Relaxed crystal structures

Ag4TeS5 (I4/m), relaxed in r2SCAN:
{"group": "I4/m", "cell": {"a": 8.577, "c": 5.287}, "sites": [["Ag", "8h", 0.2034, 0.3976, 0], ["Te", "2a", 0, 0, 0], ["S", "2b", 0, 0, 0.5], ["S", "8h", 0.0846, 0.705, 0]]}

AgHfTe (P4/nmm), relaxed in r2SCAN:
{"group": "P4/nmm", "origin": 2, "cell": {"a": 3.962, "c": 8.443}, "sites": [["Ag", "2a", 0.75, 0.25, 0], ["Hf", "2c", 0.25, 0.25, 0.2605], ["Te", "2c", 0.25, 0.25, 0.6268]]}

Hf2AgTe (P4/nmm), relaxed in r2SCAN:
{"group": "P4/nmm", "origin": 2, "cell": {"a": 3.615, "c": 13.945}, "sites": [["Ag", "2c", 0.25, 0.25, 0.0527], ["Hf", "2c", 0.25, 0.25, 0.8433], ["Hf", "2c", 0.25, 0.25, 0.283], ["Te", "2c", 0.25, 0.25, 0.6186]]}

Hf4NiAg2Te (Cmcm), relaxed in r2SCAN:
{"group": "Cmcm", "cell": {"a": 4.726, "b": 29.111, "c": 4.725}, "sites": [["Ni", "4c", 0, 0.1942, 0.25], ["Te", "4c", 0, 0.2852, 0.25], ["Hf", "4c", 0, 0.8491, 0.25], ["Hf", "4c", 0, 0.651, 0.25], ["Hf", "4c", 0, 0.0852, 0.25], ["Hf", "4c", 0, 0.417, 0.25], ["Ag", "4c", 0, 0.9733, 0.25], ["Ag", "4c", 0, 0.5269, 0.25]]}

Hf16NiAg8Te7 (P4mm), relaxed in r2SCAN:
{"group": "P4mm", "cell": {"a": 7.161, "c": 13.919}, "sites": [["Ni", "1a", 0, 0, 0.8653], ["Te", "1b", 0.5, 0.5, 0.8815], ["Te", "2c", 0.5, 0, 0.89], ["Hf", "4d", 0.241, 0.241, 0.7877], ["Hf", "1a", 0, 0, 0.6563], ["Hf", "1b", 0.5, 0.5, 0.6628], ["Hf", "2c", 0.5, 0, 0.6609], ["Ag", "4d", 0.2519, 0.2519, 0.5538], ["Ag", "1a", 0, 0, 0.4468], ["Ag", "1b", 0.5, 0.5, 0.4482], ["Ag", "2c", 0.5, 0, 0.448], ["Hf", "4d", 0.2505, 0.2505, 0.3422], ["Hf", "1a", 0, 0, 0.2154], ["Hf", "1b", 0.5, 0.5, 0.2146], ["Hf", "2c", 0.5, 0, 0.2156], ["Te", "4d", 0.2492, 0.2492, 0.115]]}

Hf16Ag8SiTe7 (P4mm), relaxed in r2SCAN:
{"group": "P4mm", "cell": {"a": 7.22, "c": 13.797}, "sites": [["Si", "1a", 0, 0, 0.8545], ["Te", "1b", 0.5, 0.5, 0.8866], ["Te", "2c", 0.5, 0, 0.888], ["Hf", "4d", 0.2448, 0.2448, 0.7911], ["Hf", "1a", 0, 0, 0.6575], ["Hf", "1b", 0.5, 0.5, 0.6644], ["Hf", "2c", 0.5, 0, 0.6603], ["Ag", "4d", 0.252, 0.252, 0.5557], ["Ag", "1a", 0, 0, 0.4468], ["Ag", "1b", 0.5, 0.5, 0.4487], ["Ag", "2c", 0.5, 0, 0.4479], ["Hf", "4d", 0.2502, 0.2502, 0.3431], ["Hf", "1a", 0, 0, 0.2154], ["Hf", "1b", 0.5, 0.5, 0.2148], ["Hf", "2c", 0.5, 0, 0.215], ["Te", "4d", 0.2494, 0.2494, 0.1156]]}

Ag8WSb7Te16 (R-3m), relaxed in r2SCAN:
{"group": "R-3m", "cell": {"a": 8.605, "c": 41.889}, "sites": [["W", "3a", 0, 0, 0], ["Ag", "9e", 0.5, 0, 0], ["Ag", "9d", 0.5, 0, 0.5], ["Ag", "6c", 0, 0, 0.2515], ["Sb", "3b", 0, 0, 0.5], ["Sb", "18h", 0.1666, 0.8334, 0.0831], ["Te", "6c", 0, 0, 0.3719], ["Te", "6c", 0, 0, 0.1264], ["Te", "18h", 0.8424, 0.1576, 0.0382], ["Te", "18h", 0.5067, 0.4933, 0.1251]]}

Ag8ReSb7Te16 (R-3m), relaxed in LDA:
{"group": "R-3m", "cell": {"a": 8.338, "c": 40.867}, "sites": [["Re", "3a", 0, 0, 0], ["Ag", "9e", 0.5, 0, 0], ["Ag", "9d", 0.5, 0, 0.5], ["Ag", "6c", 0, 0, 0.2537], ["Sb", "3b", 0, 0, 0.5], ["Sb", "18h", 0.1672, 0.8328, 0.0833], ["Te", "6c", 0, 0, 0.3697], ["Te", "6c", 0, 0, 0.128], ["Te", "18h", 0.8456, 0.1544, 0.037], ["Te", "18h", 0.5117, 0.4883, 0.1252]]}

Ag6Sn6WSb3Te16 (R-3m), relaxed in r2SCAN:
{"group": "R-3m", "cell": {"a": 8.675, "c": 42.136}, "sites": [["W", "3a", 0, 0, 0], ["Ag", "9e", 0.5, 0, 0], ["Ag", "9d", 0.5, 0, 0.5], ["Sb", "6c", 0, 0, 0.2476], ["Sb", "3b", 0, 0, 0.5], ["Sn", "18h", 0.1649, 0.8351, 0.0821], ["Te", "6c", 0, 0, 0.3708], ["Te", "6c", 0, 0, 0.1275], ["Te", "18h", 0.8456, 0.1544, 0.0371], ["Te", "18h", 0.5052, 0.4948, 0.1256]]}
